Relaxed structures: I4/mcm W2B(001) on Fd-3m SrPd2(100)

1 cell of W2B(001) on 1 of SrPd2(100), with [100] along [011]; the film is strained by −0.1% and −0.1% in the plane and +0.4% along its normal. The learned potential PET-MAD placed the film on the substrate, for up to three pairs of terminations. DFT then relaxed up to 6 Å on each side of the interface, with the rest of the substrate held and the rest of the film rigid, and the same atoms of each slab alone.

The strained slab of I4/mcm W2B(001) alone (10 B and 20 W atoms), relaxed in r2SCAN+rVV10:
30
Lattice="5.5391 0 0 0 5.5391 0 0 0 24" pbc="T T F"
W 4.613 0.189 6.921
W 0.813 2.268 6.921
W 3.753 3.129 6.92
W 1.674 4.868 6.921
B 2.713 1.229 7.741
B 5.483 3.998 8.212
W 0.946 0.318 9.218
W 4.481 2.139 9.218
W 1.803 2.997 9.218
W 3.624 5 9.218
B 5.483 3.998 10.279
B 2.713 1.229 10.566
W 4.579 0.252 11.61
W 0.847 2.205 11.609
W 3.69 3.094 11.61
W 1.737 4.902 11.609
B 2.713 1.229 12.633
B 5.484 3.999 12.902
W 0.915 0.303 13.987
W 4.511 2.157 13.99
W 1.785 3.026 13.987
W 3.64 4.968 13.989
B 5.484 3.998 15.087
B 2.715 1.227 15.195
W 0.896 2.184 16.35
W 1.762 4.949 16.349
W 4.532 0.274 16.351
W 3.671 3.047 16.352
B 2.715 1.226 17.084
B 5.485 4 17.058

The interface (10 B, 12 Pd, 6 Sr and 20 W atoms), relaxed in r2SCAN+rVV10:
48
Lattice="5.5391 0 0 0 5.5391 0 0 0 38.4" pbc="T T F"
Sr 5.537 0.005 7.629
Pd 1.424 2.771 8.723
Pd 4.11 2.77 8.727
Sr 2.768 0.003 9.771
Pd 0.001 1.378 10.613
Pd 0.002 4.167 10.61
Sr 2.769 2.772 11.655
Pd 1.384 0.002 12.597
Pd 4.156 0.003 12.598
Sr 5.534 2.784 13.599
Pd 2.73 1.389 14.541
Pd 2.761 4.17 14.547
Sr 5.516 0.031 15.501
Pd 4.148 2.728 16.446
Pd 1.374 2.831 16.51
Sr 2.733 0.091 17.534
Pd 5.309 4.188 18.368
Pd 0.178 1.432 18.598
B 3.133 3.96 19.816
W 1.307 4.986 20.546
W 4.146 0.255 20.581
W 2.117 2.142 20.569
W 4.937 2.947 20.636
B 3.108 3.973 21.674
B 0.358 1.187 21.902
W 2.205 0.209 22.944
W 1.334 3.045 22.936
W 4.896 4.875 22.936
W 4.02 2.168 22.958
B 0.349 1.191 23.982
B 3.116 3.962 24.303
W 4.103 0.296 25.319
W 2.14 2.086 25.324
W 4.991 2.976 25.322
W 1.243 4.94 25.321
B 3.121 3.958 26.341
B 0.351 1.188 26.64
W 2.193 0.211 27.712
W 4.044 2.164 27.712
W 1.328 3.034 27.711
W 4.912 4.885 27.714
B 0.352 1.188 28.789
B 3.12 3.957 28.962
W 4.129 0.216 30.058
W 2.119 2.154 30.054
W 4.924 2.955 30.054
W 1.317 4.961 30.058
B 3.121 3.954 30.815

The strained slab of I4/mcm W2B(001) alone (10 B and 20 W atoms), relaxed in r2SCAN+rVV10:
30
Lattice="5.5391 0 0 0 5.5391 0 0 0 24" pbc="T T F"
B 3.063 3.992 6.518
W 4.073 0.277 7.28
W 2.054 2.168 7.28
W 4.888 2.982 7.28
W 1.239 5.001 7.28
B 3.063 3.992 8.365
B 0.294 1.222 8.571
W 2.147 0.232 9.615
W 3.98 2.213 9.614
W 1.284 3.075 9.616
W 4.842 4.908 9.614
B 0.294 1.223 10.673
B 3.062 3.992 10.985
W 4.047 0.328 11.997
W 2.084 2.119 12.002
W 4.934 3.009 12.001
W 1.186 4.973 11.999
B 3.064 3.991 13.019
B 0.295 1.221 13.319
W 2.136 0.244 14.391
W 3.988 2.197 14.391
W 1.271 3.067 14.389
W 4.856 4.918 14.393
B 0.295 1.221 15.467
B 3.063 3.99 15.64
W 4.072 0.249 16.737
W 2.063 2.187 16.733
W 4.867 2.987 16.733
W 1.26 4.994 16.737
B 3.064 3.987 17.493

The interface (10 B, 12 Pd, 6 Sr and 20 W atoms), relaxed in r2SCAN+rVV10:
48
Lattice="5.5391 0 0 0 5.5391 0 0 0 35.84" pbc="T T F"
Sr 5.537 0.005 6.654
Pd 1.424 2.771 7.749
Pd 4.11 2.77 7.752
Sr 2.768 0.003 8.796
Pd 0.001 1.378 9.638
Pd 0.002 4.167 9.636
Sr 2.769 2.772 10.681
Pd 1.384 0.002 11.622
Pd 4.156 0.003 11.623
Sr 0.002 2.776 12.63
Pd 2.766 1.377 13.564
Pd 2.793 4.169 13.573
Sr 0.026 0.011 14.55
Pd 4.146 2.747 15.481
Pd 1.396 2.79 15.482
Sr 2.799 0.036 16.702
Pd 5.424 4.137 17.421
Pd 0.063 1.452 17.484
B 3.928 1.983 18.933
B 1.183 4.787 18.988
W 4.849 0.169 19.81
W 2.118 1.073 19.817
W 0.215 2.933 19.826
W 2.985 3.791 19.783
B 1.157 4.767 20.912
B 3.944 1.981 21.05
W 2.955 0.141 22.161
W 0.238 1.01 22.175
W 2.096 2.965 22.152
W 4.903 3.831 22.17
B 3.931 1.985 23.239
B 1.162 4.75 23.499
W 4.825 0.197 24.539
W 2.146 1.091 24.538
W 0.183 2.882 24.542
W 3.034 3.772 24.541
B 1.164 4.755 25.562
B 3.932 1.984 25.897
W 2.933 0.122 26.929
W 0.254 0.986 26.927
W 2.069 2.983 26.928
W 4.931 3.846 26.923
B 3.932 1.984 27.918
B 1.159 4.752 28.394
W 4.797 0.273 29.229
W 2.226 1.111 29.231
W 0.104 2.85 29.225
W 3.063 3.691 29.231

The strained slab of I4/mcm W2B(001) alone (10 B and 20 W atoms), relaxed in r2SCAN+rVV10:
30
Lattice="5.5391 0 0 0 5.5391 0 0 0 24" pbc="T T F"
B 3.942 1.991 6.911
B 1.172 4.76 6.903
W 4.895 0.18 7.655
W 2.131 1.037 7.655
W 0.213 2.944 7.655
W 2.989 3.801 7.655
B 1.172 4.76 8.81
B 3.942 1.99 8.902
W 2.961 0.159 10.013
W 0.234 1.01 10.014
W 2.111 2.971 10.013
W 4.923 3.821 10.014
B 3.943 1.991 11.107
B 1.171 4.76 11.356
W 4.834 0.201 12.392
W 2.156 1.096 12.391
W 0.193 2.886 12.395
W 3.043 3.776 12.394
B 1.173 4.759 13.415
B 3.942 1.988 13.75
W 2.943 0.126 14.782
W 0.263 0.991 14.78
W 2.079 2.988 14.781
W 4.94 3.851 14.776
B 3.942 1.988 15.771
B 1.169 4.756 16.247
W 4.806 0.277 17.082
W 2.236 1.115 17.084
W 0.114 2.855 17.078
W 3.073 3.695 17.084
